Relaxed structures from a DFT study of interstitial F in amorphous In-Ga-Zn oxide (In:Ga:Zn = 5:1:6)

They can include metastable forms and reference structures, such as a clean host or a free molecule. Learned potentials proposed many of the starting structures, and made any amorphous part.

A periodic cell (FGa6In30O90Zn36, charge -1), relaxed in r2SCAN:
163
Lattice="12.7451 0 0 0 12.7451 0 0 0 12.7451" pbc="T T T"
O 6.215 1.537 0.086
O 6.787 4.469 0.186
O 10.526 6.295 0.224
O 9.04 12.525 0.161
Ga 2.951 5.078 0.314
O 1.115 11.557 0.291
O 9.336 8.9 0.499
O 4.79 11.001 0.488
O 3.789 3.431 0.644
O 4.136 6.414 0.66
O 1.314 1.813 0.788
Zn 8.591 3.999 0.842
Zn 11.292 9.18 0.792
Zn 12.507 2.907 1.111
O 1.339 5.662 1.077
Zn 2.983 11.636 1.058
Zn 12.329 12.51 1.052
Zn 8.978 10.82 1.154
O 2.547 9.458 1.445
O 10.988 11.039 1.374
In 5.796 3.069 1.493
In 9.135 7.002 1.621
O 7.098 7.058 1.698
In 9.41 1.257 1.837
Zn 3.294 7.65 1.808
In 5.708 9.607 1.878
O 11.523 1.25 2.051
In 2.662 2.254 2.242
O 7.738 2.541 2.165
O 9.146 4.962 2.395
O 12.224 8.663 2.477
O 7.693 10.064 2.462
O 2.978 12.659 2.777
O 12.3 3.874 2.855
O 4.631 2.163 3.003
O 2.815 4.215 3.12
O 4.815 8.103 3.076
In 1.297 9.447 3.116
In 1.106 5.417 3.239
O 0.41 11.412 3.221
O 9.106 12.352 3.203
O 5.957 4.609 3.344
Zn 6.192 6.647 3.391
O 2.043 7.347 3.355
In 11.039 11.417 3.467
Zn 10.686 4.881 3.582
O 9.7 7.494 3.572
O 5.316 10.993 3.571
In 4.863 0.28 3.729
Zn 7.345 11.461 3.85
O 9.729 2.388 3.945
In 7.939 3.7 3.905
O 1.35 1.736 3.97
Ga 11.423 8.047 3.985
Zn 8.465 9.032 4.001
Ga 1.571 12.598 3.987
In 11.863 2.109 4.07
Ga 4.298 4.354 4.23
O 12.043 6.205 4.174
O 6.831 0.49 4.551
O 10.378 9.774 4.556
O 7.279 7.519 4.83
In 3.509 7.867 4.831
O 2.472 9.793 4.843
O 11.252 0.189 4.928
Zn 9.199 0.773 4.856
O 9.296 4.86 5.148
O 4.358 5.999 5.181
Zn 4.346 10.598 5.276
Zn 8.942 6.707 5.383
O 7.648 10.224 5.48
O 1.608 4.957 5.584
O 12.445 8.401 5.587
In 1.798 2.869 5.794
O 3.935 3.343 5.77
O 1.501 12.313 5.778
O 4.345 12.567 5.836
O 7.133 3.072 5.862
O 12.457 2.666 6.033
In 0.198 6.395 6.142
Zn 6.615 8.553 6.299
O 4.703 8.98 6.273
Zn 12.403 12.508 6.392
In 6.308 0.836 6.499
O 2.063 7.455 6.57
In 10.783 9.421 6.608
O 8.675 0.311 6.674
Zn 8.627 3.981 6.734
O 9.893 7.568 6.829
In 1.347 9.489 6.769
Zn 5.65 3.811 6.856
Ga 8.152 11.231 6.901
In 3.281 5.707 7.027
O 12.364 10.655 7.136
Ga 2.89 12.495 7.053
O 2.117 1.5 7.463
Zn 11.689 3.494 7.572
O 11.901 5.426 7.606
O 2.748 10.737 7.704
O 6.613 11.791 7.73
O 5.447 2.08 7.878
O 9.771 2.944 7.89
O 9.507 10.535 7.878
O 5.224 5.285 7.966
O 11.872 0.304 8.182
O 8.313 5.393 8.226
In 9.926 0.9 8.257
O 6.528 8.382 8.262
Zn 4.531 8.772 8.277
O 2.538 4.353 8.538
In 10.284 6.313 8.501
F 3.859 0.135 8.786
In 3.453 2.423 8.782
O 3.516 7.183 8.928
Zn 0.667 1.249 8.959
O 0.544 8.987 8.993
In 6.731 6.509 9.126
Zn 12.449 11.181 9.078
O 12.304 2.9 9.377
Zn 8.789 3.835 9.454
Zn 6.037 1.526 9.615
In 6.45 10.939 9.599
Zn 9.54 9.707 9.655
Zn 2.739 10.884 9.682
Zn 3.939 5.346 9.795
O 4.608 10.103 9.824
O 1.248 12.15 9.847
O 10.301 7.868 9.908
In 1.834 7.689 9.983
O 9.688 0.96 10.3
O 7.49 2.757 10.265
In 1.006 4.192 10.264
O 10.193 4.837 10.267
O 1.967 2.173 10.407
O 4.706 2.792 10.418
O 0.382 6.266 10.468
Zn 11.954 8.765 10.462
O 11.127 10.663 10.451
O 8.022 10.22 10.649
O 5.594 5.684 10.701
O 6.449 12.738 10.664
In 11.026 2.677 11.148
Zn 6.17 3.865 11.182
O 7.784 7.007 11.157
O 2.551 9.309 11.167
O 2.678 4.998 11.257
Zn 9.606 6.426 11.287
Zn 10.55 12.226 11.462
In 1.332 0.489 11.712
In 8.004 1.208 11.716
Zn 3.511 2.284 11.849
Zn 4.409 9.579 11.767
O 11.961 0.793 11.896
Zn 7.833 8.832 11.935
O 12.42 3.933 12.147
O 3.388 0.378 12.271
O 12.583 8.408 12.288
Zn 5.277 12.678 12.33
In 12.525 6.125 12.499
In 6.116 6.532 12.643
O 5.915 8.697 12.596
Zn 1.315 9.652 12.635
O 9.497 2.573 12.675

A periodic cell (FGa6In30O90Zn36, charge -1), relaxed in HSE06:
163
Lattice="12.7451 0 0 0 12.7451 0 0 0 12.7451" pbc="T T T"
O 6.25 1.537 0.103
O 6.766 4.46 0.201
O 10.549 6.337 0.217
O 9.05 12.54 0.162
Ga 2.957 5.066 0.332
O 1.121 11.571 0.293
O 9.327 8.905 0.508
O 4.789 11.014 0.482
O 4.122 6.425 0.626
O 3.808 3.433 0.684
O 1.341 1.844 0.783
Zn 8.572 3.99 0.849
Zn 11.286 9.17 0.807
Zn 12.315 12.51 1.043
Zn 12.52 2.91 1.114
O 1.338 5.657 1.073
Zn 2.988 11.667 1.057
Zn 8.983 10.827 1.159
O 2.544 9.455 1.443
O 10.988 11.038 1.393
In 5.803 3.052 1.505
In 9.144 6.997 1.615
O 7.118 7.026 1.675
In 9.417 1.261 1.846
Zn 3.302 7.651 1.808
In 5.693 9.632 1.88
O 11.522 1.258 2.051
O 7.748 2.544 2.183
In 2.67 2.26 2.255
O 9.159 4.965 2.383
O 12.241 8.663 2.485
O 7.675 10.08 2.458
O 2.974 12.661 2.793
O 12.311 3.873 2.863
O 4.634 2.137 2.989
O 2.804 4.216 3.136
O 4.819 8.111 3.069
In 1.306 9.448 3.104
In 1.105 5.42 3.229
O 0.409 11.402 3.232
O 9.111 12.364 3.209
O 5.95 4.61 3.361
Zn 6.208 6.655 3.368
O 2.051 7.339 3.354
In 11.041 11.419 3.471
Zn 10.69 4.873 3.579
O 9.716 7.505 3.554
O 5.306 11.008 3.564
In 4.85 0.281 3.752
O 9.743 2.395 3.949
In 7.94 3.703 3.911
Zn 7.339 11.468 3.856
O 1.35 1.741 3.971
Ga 11.436 8.04 3.982
Zn 8.467 9.042 3.989
Ga 1.558 12.605 3.981
In 11.87 2.113 4.07
Ga 4.288 4.371 4.238
O 12.058 6.199 4.171
O 6.81 0.483 4.578
O 10.387 9.778 4.552
O 7.291 7.528 4.808
In 3.503 7.855 4.83
O 2.46 9.771 4.835
O 11.27 0.193 4.912
Zn 9.221 0.778 4.863
O 9.286 4.863 5.135
O 4.331 5.998 5.206
Zn 4.333 10.587 5.262
Zn 8.953 6.714 5.362
O 7.649 10.236 5.48
O 1.615 4.954 5.625
O 12.436 8.383 5.589
O 3.929 3.319 5.743
In 1.799 2.87 5.794
O 1.502 12.321 5.768
O 4.34 12.551 5.843
O 7.134 3.084 5.858
O 12.463 2.685 6.024
In 0.201 6.389 6.139
Zn 6.607 8.545 6.279
O 4.694 8.972 6.261
Zn 12.402 12.491 6.386
In 6.291 0.811 6.512
O 2.052 7.458 6.58
In 10.784 9.407 6.593
O 8.709 0.305 6.686
Zn 8.622 3.987 6.728
In 1.342 9.486 6.748
Zn 5.619 3.788 6.84
O 9.893 7.564 6.822
Ga 8.17 11.235 6.896
In 3.264 5.71 7.05
Ga 2.878 12.494 7.046
O 12.363 10.636 7.118
O 2.128 1.503 7.46
Zn 11.699 3.515 7.574
O 11.888 5.451 7.601
O 2.717 10.738 7.693
O 6.645 11.8 7.743
O 5.44 2.059 7.875
O 9.776 2.954 7.882
O 9.505 10.495 7.853
O 5.201 5.262 7.964
O 11.869 0.3 8.17
O 8.307 5.389 8.227
O 6.517 8.307 8.232
In 9.946 0.928 8.255
Zn 4.554 8.742 8.28
In 10.266 6.32 8.491
O 2.538 4.34 8.55
F 3.851 0.116 8.781
In 3.446 2.415 8.793
O 3.495 7.172 8.943
Zn 0.662 1.244 8.959
O 0.515 8.997 9.006
In 6.711 6.468 9.114
Zn 12.454 11.167 9.068
O 12.3 2.907 9.388
Zn 8.801 3.837 9.452
Zn 6.05 1.552 9.623
Zn 9.521 9.705 9.641
In 6.442 10.981 9.611
Zn 2.746 10.892 9.666
Zn 3.918 5.34 9.817
O 4.629 10.101 9.811
O 10.297 7.865 9.895
O 1.24 12.147 9.857
In 1.824 7.734 9.964
O 9.696 0.991 10.291
O 7.497 2.771 10.281
In 1.01 4.175 10.278
O 10.194 4.857 10.255
O 1.95 2.15 10.393
O 4.697 2.771 10.421
O 11.104 10.675 10.432
O 0.473 6.255 10.512
Zn 11.925 8.786 10.479
O 7.988 10.19 10.625
O 6.464 0.013 10.672
O 5.59 5.677 10.699
In 11.038 2.672 11.161
Zn 6.152 3.855 11.197
O 7.773 6.99 11.173
O 2.558 9.326 11.15
O 2.712 4.844 11.288
Zn 9.608 6.437 11.281
Zn 10.549 12.245 11.444
In 1.34 0.485 11.713
In 8.017 1.225 11.724
Zn 4.42 9.587 11.761
O 11.973 0.795 11.897
Zn 3.465 2.338 11.857
Zn 7.817 8.819 11.938
O 12.41 3.94 12.145
O 3.386 0.411 12.278
O 12.586 8.425 12.288
Zn 5.271 12.711 12.331
In 12.535 6.131 12.499
In 6.113 6.527 12.639
O 5.904 8.693 12.622
Zn 1.329 9.663 12.627
O 9.504 2.576 12.678

A periodic cell (Ga6In30O90Zn36), relaxed in r2SCAN:
162
Lattice="12.7451 0 0 0 12.7451 0 0 0 12.7451" pbc="T T T"
O 6.191 1.631 0.013
O 6.833 4.518 0.217
O 10.505 6.278 0.248
O 9.017 12.534 0.174
Ga 2.96 5.166 0.269
O 1.154 11.551 0.272
O 9.356 8.907 0.515
O 4.824 11.023 0.505
O 3.784 3.517 0.582
O 4.157 6.475 0.659
O 1.316 1.805 0.8
Zn 11.31 9.202 0.788
Zn 8.639 4.015 0.862
Zn 12.511 2.906 1.129
O 1.343 5.681 1.066
Zn 3.006 11.619 1.067
Zn 12.381 12.508 1.081
Zn 8.978 10.825 1.172
O 10.989 11.065 1.343
In 5.813 3.122 1.489
O 2.57 9.497 1.516
In 9.139 7.021 1.65
O 7.101 7.096 1.729
In 9.417 1.262 1.845
Zn 3.311 7.681 1.838
In 5.737 9.597 1.892
O 11.53 1.259 2.061
In 2.682 2.31 2.209
O 7.743 2.545 2.168
O 9.14 4.976 2.428
O 12.22 8.714 2.508
O 7.713 10.061 2.486
O 2.983 12.677 2.756
O 4.644 2.162 2.938
O 12.3 3.888 2.868
O 2.849 4.251 3.111
O 4.83 8.108 3.114
O 0.398 11.448 3.147
In 1.117 5.426 3.238
In 1.298 9.469 3.168
O 9.106 12.355 3.2
O 5.969 4.612 3.385
Zn 6.212 6.654 3.42
O 2.048 7.361 3.371
In 11.032 11.411 3.447
Zn 10.685 4.902 3.597
O 9.707 7.502 3.604
O 5.326 10.997 3.56
In 4.866 0.287 3.695
O 1.361 1.788 3.939
In 7.939 3.683 3.928
Zn 7.351 11.465 3.859
Ga 1.537 12.656 3.899
O 9.73 2.387 3.968
Ga 11.428 8.063 4.009
Zn 8.47 9.035 4.035
In 11.865 2.119 4.085
O 12.049 6.22 4.173
Ga 4.298 4.382 4.256
O 6.82 0.498 4.535
O 10.384 9.794 4.581
O 11.241 0.182 4.919
Zn 9.211 0.758 4.864
O 7.286 7.521 4.86
In 3.51 7.87 4.851
O 2.468 9.807 4.897
O 9.269 4.848 5.175
O 4.366 6.002 5.239
Zn 4.387 10.578 5.254
Zn 8.947 6.703 5.413
O 7.639 10.231 5.5
O 1.619 4.961 5.562
O 12.448 8.412 5.617
O 1.404 12.348 5.685
In 1.815 2.875 5.79
O 3.936 3.294 5.753
O 4.331 12.556 5.798
O 7.109 3.015 5.939
O 12.502 2.618 6.069
In 0.205 6.39 6.134
Zn 6.611 8.555 6.318
O 4.695 8.986 6.306
Zn 12.342 12.468 6.399
In 6.322 0.824 6.491
O 2.059 7.461 6.574
In 10.788 9.431 6.627
O 8.657 0.311 6.684
Zn 8.606 3.98 6.768
In 1.383 9.476 6.844
Zn 5.598 3.733 6.886
O 9.9 7.576 6.852
Ga 8.144 11.225 6.928
Ga 2.798 12.471 6.864
In 3.282 5.759 7.074
O 12.392 10.626 7.231
O 2.226 1.404 7.536
Zn 11.697 3.481 7.58
O 11.908 5.41 7.591
O 2.756 10.858 7.731
O 6.592 11.785 7.742
O 5.293 1.912 7.914
O 9.781 2.945 7.904
O 9.527 10.567 7.895
O 5.193 5.179 8.032
O 11.86 0.329 8.177
O 8.328 5.402 8.239
In 9.9 0.902 8.275
O 6.539 8.377 8.28
Zn 4.553 8.772 8.317
O 2.434 4.397 8.511
In 10.319 6.321 8.515
In 3.419 2.574 8.787
O 3.554 7.163 8.917
Zn 0.686 1.249 8.973
O 0.876 9.065 9.143
Zn 12.388 11.307 9.121
In 6.787 6.527 9.166
O 12.318 2.883 9.39
Zn 8.833 3.857 9.477
Zn 6.033 1.588 9.646
In 6.437 10.93 9.619
Zn 9.581 9.719 9.675
Zn 2.457 10.575 9.7
Zn 4.031 5.33 9.794
O 4.566 10.126 9.823
O 10.401 7.914 9.89
O 1.273 12.184 9.855
O 7.508 2.772 10.246
In 1.946 7.508 10.168
O 9.701 0.945 10.321
In 0.968 4.237 10.27
O 10.223 4.881 10.265
O 2.004 2.244 10.426
O 4.709 2.918 10.398
Zn 12.082 8.788 10.433
O 0.267 6.287 10.453
O 11.164 10.664 10.488
O 8.047 10.256 10.64
O 6.419 0.014 10.652
O 5.65 5.709 10.738
O 7.831 7.054 11.143
In 11.055 2.64 11.169
Zn 6.239 3.889 11.222
O 2.63 5.297 11.19
Zn 9.653 6.481 11.283
O 2.617 9.188 11.291
Zn 10.555 12.213 11.526
In 1.365 0.504 11.725
In 8.012 1.217 11.71
Zn 4.461 9.614 11.774
O 11.985 0.783 11.907
Zn 3.585 2.286 11.851
Zn 7.875 8.872 11.938
O 12.437 3.932 12.153
O 3.421 0.407 12.254
O 12.605 8.405 12.307
Zn 5.306 12.695 12.359
In 12.498 6.13 12.519
O 5.97 8.734 12.602
O 9.506 2.579 12.674
In 6.15 6.576 12.662
Zn 1.34 9.625 12.704
